Relaxed structures: amorphous SiO2/HfO2 with an oxide layer of 75% Pm and 25% Ga

Each slab has the added oxide between SiO2 below and HfO2 above. Learned potentials melted, quenched and relaxed it. DFT then relaxed only its middle, for up to 12 steps.

A slab (Ga2Hf24O108Pm6Si24), relaxed in r2SCAN:
164
Lattice="10.5 0 0 0 10.5 0 0 0 29" pbc="T T F"
O 4.651 5.591 5.133
O 7.371 4.934 5.162
O 6.246 7.569 5.348
O 1.428 1.684 5.409
O 9.384 2.866 5.403
O 2.756 3.813 5.37
O 9.777 0.232 5.673
Si 6.162 5.963 5.651
O 4.251 1.66 5.835
Si 10.389 1.69 5.977
O 6.855 2.518 6.013
Si 8.045 3.649 5.99
Si 3.29 5.213 5.952
O 2.093 6.323 5.964
O 6.211 10.37 5.974
Si 2.782 2.344 6.058
O 8.3 8.687 6.122
O 0.492 8.458 6.311
Si 6.706 8.83 6.294
Si 5.757 1.38 6.449
Si 9.676 9.382 6.557
Si 1.117 7.121 7.003
O 6.214 5.723 7.256
O 8.59 4.231 7.43
O 3.717 4.89 7.482
O 10.267 6.33 7.489
O 10.495 1.789 7.609
O 2.528 2.356 7.676
O 6.161 8.542 7.791
O 5.701 1.542 8.061
O 9.468 9.701 8.127
O 0.676 4.146 8.293
Si 9.78 4.975 8.255
Si 5.046 5.304 8.288
O 2.06 7.514 8.274
Si 1.121 2.605 8.45
O 4.715 6.645 9.134
Si 5.65 7.984 9.199
O 5.448 4.039 9.26
Si 5.687 2.326 9.502
O 9.198 5.245 9.732
Si 9.765 9.736 9.693
Si 1.566 7.576 9.844
O 4.858 9.269 9.782
O 1.436 2.435 10.027
O 0.325 8.573 9.966
O 2.437 0.011 10.073
O 6.839 7.469 10.154
O 10.367 0.56 10.356
O 6.946 1.937 10.409
O 4.434 2.03 10.492
O 0.969 6.218 10.481
O 8.405 9.469 10.502
Si 3.535 9.495 10.68
Si 1.363 1.002 10.779
O 2.794 8.052 10.771
Si 9.961 5.863 11.025
Si 7.847 8.129 11.221
O 9.044 7.096 11.571
Pm 4.168 3.922 11.706
O 4.079 10.011 12.094
Pm 6.186 0.741 12.214
O 10.148 4.842 12.235
O 1.585 1.043 12.361
O 7.073 8.708 12.5
O 2.292 4.381 12.782
O 5.759 5.194 12.887
O 5.276 2.569 13.213
Si 0.785 4.396 13.331
O 4.606 7.582 13.447
O 0.269 2.867 13.678
Ga 3.665 9.121 13.668
Si 1.192 1.542 13.883
O 2.012 8.441 13.937
O 7.674 0.349 14.05
Si 5.52 6.407 13.965
Hf 7.613 8.879 14.467
O 0.226 0.413 14.604
Hf 5.851 3.793 14.623
O 0.623 5.407 14.606
O 6.983 6.811 14.604
O 4.809 10.284 14.58
O 2.49 1.807 14.757
O 9.429 8.279 14.839
Ga 0.588 9.098 14.834
O 7.756 3.773 15.031
O 4.654 5.496 15.065
Pm 8.758 1.624 15.714
Pm 9.035 5.587 15.688
Pm 2.534 6.473 15.714
Si 5.065 9.626 16.041
O 3.9 8.491 16.148
O 6.593 9.193 16.175
O 5.301 3.006 16.337
O 10.229 3.16 16.313
O 1.143 8.341 16.478
Pm 3.301 2.01 16.782
O 4.577 0.107 17.29
O 9.208 10.438 17.438
O 1.194 5.329 17.46
O 1.714 0.059 17.749
O 8.577 4.709 17.78
O 5.668 5.414 17.762
O 7.73 2.063 17.887
O 3.248 6.833 17.949
O 9.304 7.317 18.012
Hf 3.036 8.894 18.037
Hf 10.411 8.899 17.989
Hf 0.052 3.753 18.097
Hf 6.371 3.603 18.157
O 1.921 2.748 18.439
O 5.047 2.264 18.889
O 4.739 8.624 19.009
O 1.435 8.093 19.146
Hf 8.641 0.842 19.188
Hf 5.093 6.566 19.245
Hf 1.784 6.108 19.279
Hf 5.144 0.363 19.363
Hf 1.408 1.094 19.439
O 10.13 2.204 19.408
Hf 8.412 6.056 19.356
O 6.924 7.24 19.577
O 10.429 5.129 19.804
O 10.338 10.141 19.779
O 6.987 10.35 19.836
O 3.207 10.454 19.82
O 6.957 4.555 19.884
O 3.458 5.234 19.904
O 1.639 0.91 21.508
O 5.133 0.909 21.502
O 8.642 0.912 21.5
O 1.639 6.159 21.504
O 5.136 6.16 21.504
O 8.64 6.163 21.502
O 1.637 3.637 21.698
O 5.134 3.638 21.693
O 8.636 3.64 21.695
O 1.639 8.886 21.696
O 5.135 8.888 21.7
O 8.639 8.892 21.696
Hf 3.386 4.758 21.989
Hf 6.886 4.757 21.987
Hf 10.386 4.757 21.988
Hf 3.387 10.006 21.993
Hf 6.887 10.005 21.987
Hf 10.39 10.008 21.989
Hf 1.637 2.173 23.09
Hf 5.135 2.171 23.083
Hf 8.636 2.171 23.082
Hf 1.637 7.422 23.087
Hf 5.137 7.421 23.088
Hf 8.638 7.424 23.084
O 3.388 0.883 23.462
O 6.888 0.882 23.453
O 10.387 0.882 23.459
O 3.387 3.324 23.515
O 6.884 3.321 23.509
O 10.384 3.323 23.513
O 3.386 6.132 23.459
O 6.888 6.132 23.456
O 10.387 6.134 23.456
O 3.385 8.573 23.52
O 6.887 8.573 23.513
O 10.388 8.575 23.514

A slab (Ga2Hf24O108Pm6Si24), relaxed in r2SCAN:
164
Lattice="10.5 0 0 0 10.5 0 0 0 29" pbc="T T F"
O 0.847 8.879 5.23
O 0.932 1.259 5.446
O 0.265 6.257 5.557
O 2.784 7.264 5.572
Si 1.23 7.497 6
Si 0.783 10.255 6.081
O 1.045 3.868 6.151
O 8.918 4.305 6.219
O 5.348 8.243 6.183
O 4.71 5.647 6.31
Si 4.135 7.156 6.429
Si 10.377 4.962 6.464
Si 1.398 2.364 6.575
O 9.794 10.191 6.678
O 8.168 1.87 6.801
O 2.973 2.084 6.876
O 4.761 0.127 6.967
O 6.418 3.913 6.997
O 2.071 10.156 7.1
Si 7.937 3.423 7.174
O 7.31 9.97 7.182
Si 5.804 9.42 7.251
Si 8.584 0.428 7.425
Si 3.33 0.616 7.506
Si 5.347 4.935 7.626
O 1.03 7.616 7.63
O 0.608 2.029 7.956
O 10.328 5.417 8.026
O 3.703 7.353 7.988
O 4.253 4.157 8.535
O 5.888 6.121 8.648
O 8.192 3.64 8.748
Si 0.256 6.779 8.795
O 5.713 8.797 8.754
O 9.165 0.664 8.946
Si 4.938 7.411 9.045
O 3.46 0.611 9.113
Si 10.465 1.512 9.341
O 9.618 7.731 9.483
Si 3.944 3.624 10.009
O 1.139 6.219 10.018
O 2.5 2.858 10.06
O 1.05 0.661 10.155
Si 2.569 1.203 10.339
O 10.07 2.797 10.3
Si 8.603 3.528 10.273
O 5.041 2.617 10.573
O 4.569 7.348 10.607
O 8.911 4.978 10.935
O 8.467 9.533 10.904
O 3.732 4.906 10.977
Si 9.372 8.215 11.014
O 7.451 2.966 11.194
O 6.301 5.582 11.439
O 6.429 0.585 11.531
Si 4.738 6.031 11.55
Pm 1.097 4.648 11.638
Si 6.126 2.168 11.708
O 8.277 7.248 11.771
O 3.03 1.025 11.858
Si 7.85 5.693 11.943
O 0.202 8.357 11.97
Si 7.83 10.446 12.079
O 8.91 1.061 12.324
O 2.529 3.451 13.008
O 4.431 6.402 13.06
Si 2.448 1.865 13.207
O 5.779 2.566 13.202
O 10.023 3.946 13.22
Ga 9.83 2.161 13.353
O 1.082 6.255 13.393
O 7.496 9.564 13.415
O 0.953 1.336 13.473
O 7.805 5.584 13.543
Si 0.79 7.899 13.456
Pm 6.422 7.574 13.721
O 2.164 8.486 14.094
O 3.414 1.33 14.414
O 10.017 8.015 14.479
Ga 5.102 2.089 14.838
Pm 9.755 5.573 14.889
O 8.847 1.679 14.956
Pm 3.148 6.178 14.983
O 4.789 7.771 15.398
Pm 8.7 9.631 15.431
O 7.498 7.575 15.621
Pm 3.372 9.86 15.646
O 5.652 0.505 15.674
O 4.954 3.639 15.83
O 0.071 3.504 15.982
Si 9.903 2.023 16.098
O 0.351 0.712 16.202
O 1.256 6.495 16.218
Hf 6.097 7.526 17.09
O 6.941 5.596 17.346
O 7.231 9.439 17.321
O 3.782 1.161 17.42
O 4.354 5.918 17.422
O 1.919 9.215 17.486
O 9.27 2.125 17.622
Hf 5.618 4.138 17.612
O 9.614 5.689 17.557
O 9.844 9.03 17.648
O 4.667 9.065 17.633
Hf 5.773 0.388 17.747
O 6.5 2.284 17.779
Hf 0.6 7.323 17.899
Hf 0.259 3.944 18.009
Hf 0.642 0.244 18.174
O 1.375 2.286 18.348
O 1.616 5.154 18.562
O 7.179 7.5 19.008
Hf 3.194 1.893 19.135
Hf 8.222 5.758 19.103
Hf 8.372 9.174 19.132
Hf 8.006 2.279 19.249
Hf 3.359 5.834 19.189
Hf 3.313 9.095 19.162
O 4.206 3.829 19.276
O 2.055 7.464 19.273
O 7.231 0.396 19.356
O 7.049 4.082 19.397
O 2.062 0.209 19.586
O 9.77 0.293 19.638
O 9.605 3.857 19.626
O 9.712 7.329 19.619
O 4.603 0.373 19.654
O 4.52 7.422 19.718
O 3.33 2.127 21.292
O 8.577 2.125 21.289
O 3.325 5.619 21.294
O 8.574 5.619 21.296
O 3.328 9.118 21.296
O 8.577 9.116 21.294
O 0.603 2.122 21.489
O 5.854 2.12 21.484
O 0.6 5.621 21.497
O 5.851 5.619 21.491
O 0.602 9.118 21.492
O 5.852 9.119 21.489
Hf 4.74 0.37 21.778
Hf 9.991 0.37 21.776
Hf 4.737 3.869 21.777
Hf 9.987 3.87 21.781
Hf 4.737 7.368 21.778
Hf 9.988 7.37 21.784
Hf 2.075 2.121 22.876
Hf 7.324 2.121 22.873
Hf 2.074 5.619 22.881
Hf 7.322 5.619 22.879
Hf 2.073 9.118 22.879
Hf 7.323 9.118 22.877
O 3.368 0.372 23.248
O 8.616 0.372 23.243
O 3.365 7.369 23.249
O 0.927 0.371 23.302
O 6.177 0.372 23.302
O 0.925 3.868 23.308
O 3.366 3.869 23.251
O 6.175 3.869 23.302
O 8.616 3.869 23.253
O 0.925 7.372 23.312
O 6.175 7.37 23.305
O 8.615 7.37 23.254
